Relaxed surfaces of ScTiRu4Al4 (Cmmm)

Miller indices refer to the conventional cell with roughly a = 4.4 Å, b = 14.6 Å, c = 4.4 Å. A slab's termination, or an adsorbate's site, needn't be the most stable one. Unless it was free, the lattice is the bulk crystal's, which may come from another functional.

A (010) slab (4 Al, 4 Ru, 1 Sc and 1 Ti atoms), relaxed in RPBE:
10
Lattice="4.4934 0 0 0 4.4978 0 0 0 20.7269" pbc="T T F"
Al 0 0 7.484
Al 2.247 2.249 7.507
Ru 2.247 0 8.703
Ru 0 2.249 8.704
Sc 0 0 10.363
Ti 2.247 2.249 10.363
Ru 2.247 0 12.023
Ru 0 2.249 12.023
Al 0 0 13.243
Al 2.247 2.249 13.22

A (010) slab with CO added as an adsorbate (8 Al, 1 C, 1 O, 8 Ru, 2 Sc and 2 Ti atoms), relaxed in RPBE with the first 12 atoms held:
22
Lattice="4.4934 4.4978 0 -4.4934 4.4978 0 0 0 20.7269" pbc="T T F"
Al 0 0 6.234
Al 0 4.498 6.234
Al -2.247 2.249 6.257
Al 2.247 2.249 6.257
Ru 0 2.249 7.454
Ru -2.247 4.498 7.453
Ru 2.247 4.498 7.453
Ru 0 6.747 7.454
Sc 0 0 9.113
Ti -2.247 2.249 9.113
Ti 2.247 2.249 9.113
Sc 0 4.498 9.113
Ru 0 2.24 10.764
Ru -2.255 4.498 10.765
Ru 2.255 4.498 10.765
Ru 0 6.755 10.764
Al -2.247 2.249 11.962
Al 2.247 2.249 11.962
Al 0 4.498 11.97
Al -0.001 0 12.071
C 4.493 4.497 14.104
O 0 0 15.26

A (010) slab with CO added as an adsorbate (8 Al, 1 C, 1 O, 8 Ru, 2 Sc and 2 Ti atoms), relaxed in RPBE with the first 12 atoms held:
22
Lattice="4.4934 4.4978 0 -4.4934 4.4978 0 0 0 20.7269" pbc="T T F"
Al 0 0 6.234
Al 0 4.498 6.234
Al -2.247 2.249 6.257
Al 2.247 2.249 6.257
Ru 0 2.249 7.454
Ru -2.247 4.498 7.453
Ru 2.247 4.498 7.453
Ru 0 6.747 7.454
Sc 0 0 9.113
Ti -2.247 2.249 9.113
Ti 2.247 2.249 9.113
Sc 0 4.498 9.113
Ru 2.247 4.498 10.635
Ru 0 2.249 10.77
Ru 0 6.747 10.77
Ru -2.247 4.498 11.448
Al 2.247 2.426 11.998
Al 0.191 4.498 12.021
Al 4.303 4.498 12.021
Al 2.247 6.569 11.999
C -2.246 4.498 13.315
O -2.246 4.499 14.497
